Relaxed crystal structures

W3Ni3BP2 (P-62m), relaxed in r2SCAN:
{"group": "P-62m", "cell": {"a": 5.695, "c": 3.713}, "sites": [["W", "3f", 0.404, 0, 0], ["Ni", "3g", 0.7514, 0, 0.5], ["B", "1a", 0, 0, 0], ["P", "2d", "1/3", "2/3", 0.5]]}

NiBeSi (P-62m), relaxed in r2SCAN:
{"group": "P-62m", "cell": {"a": 6.495, "c": 2.532}, "sites": [["Ni", "3f", 0.3717, 0, 0], ["Be", "3g", 0.7053, 0, 0.5], ["Si", "1a", 0, 0, 0], ["Si", "2d", "1/3", "2/3", 0.5]]}

NiCuP (P-62m), relaxed in r2SCAN:
{"group": "P-62m", "cell": {"a": 5.866, "c": 3.557}, "sites": [["Cu", "3f", 0.4082, 0, 0], ["Ni", "3g", 0.7486, 0, 0.5], ["P", "1a", 0, 0, 0], ["P", "2d", "1/3", "2/3", 0.5]]}

Mo3Ni3P2S (P-62m), relaxed in r2SCAN:
{"group": "P-62m", "cell": {"a": 5.818, "c": 3.745}, "sites": [["Mo", "3f", 0.405, 0, 0], ["Ni", "3g", 0.742, 0, 0.5], ["S", "1a", 0, 0, 0], ["P", "2d", "1/3", "2/3", 0.5]]}

NiAlSi (P-62m), relaxed in r2SCAN:
{"group": "P-62m", "cell": {"a": 6.304, "c": 3.325}, "sites": [["Al", "3f", 0.385, 0, 0], ["Si", "3g", 0.7362, 0, 0.5], ["Ni", "1a", 0, 0, 0], ["Ni", "2d", "1/3", "2/3", 0.5]]}

Co3Ni3P2S (P-62m), relaxed in r2SCAN:
{"group": "P-62m", "cell": {"a": 5.843, "c": 3.235}, "sites": [["Co", "3f", 0.3816, 0, 0], ["Ni", "3g", 0.7282, 0, 0.5], ["S", "1a", 0, 0, 0], ["P", "2d", "1/3", "2/3", 0.5]]}
